Relaxed crystal structures

Cu2HgSiSeS3 (Cm), relaxed in HSEsol:
{"group": "Cm", "cell": {"a": 7.761, "b": 7.724, "c": 6.474, "beta": 126.22}, "sites": [["Cu", "4b", 0, 0.2357, 0], ["Hg", "2a", 0.4921, 0, 0.4876], ["Si", "2a", 0.9798, 0, 0.4791], ["Se", "2a", 0.3422, 0, 0.755], ["S", "2a", 0.8941, 0, 0.7378], ["S", "4b", 0.3605, 0.2816, 0.228]]}

Hg4Se3S (Pmn21), relaxed in r2SCAN:
{"group": "Pmn2_1", "cell": {"a": 8.652, "b": 7.493, "c": 7.073}, "sites": [["Hg", "2a", 0, 0.1542, 0], ["Hg", "2a", 0, 0.8293, 0.4859], ["Hg", "4b", 0.2438, 0.67, 0.0022], ["Se", "2a", 0, 0.1634, 0.621], ["Se", "4b", 0.2488, 0.332, 0.1225], ["S", "2a", 0, 0.8313, 0.1215]]}

Hg4Se3S (P3221), relaxed in r2SCAN:
{"group": "P3_221", "cell": {"a": 8.783, "c": 9.83}, "sites": [["Hg", "3a", 0.8733, 0, "2/3"], ["Hg", "3a", 0.3604, 0, "2/3"], ["Hg", "6c", 0.3664, 0.5042, 0.6647], ["S", "3b", 0.2287, 0, "1/6"], ["Se", "3b", 0.7452, 0, "1/6"], ["Se", "6c", 0.2471, 0.4971, 0.1652]]}
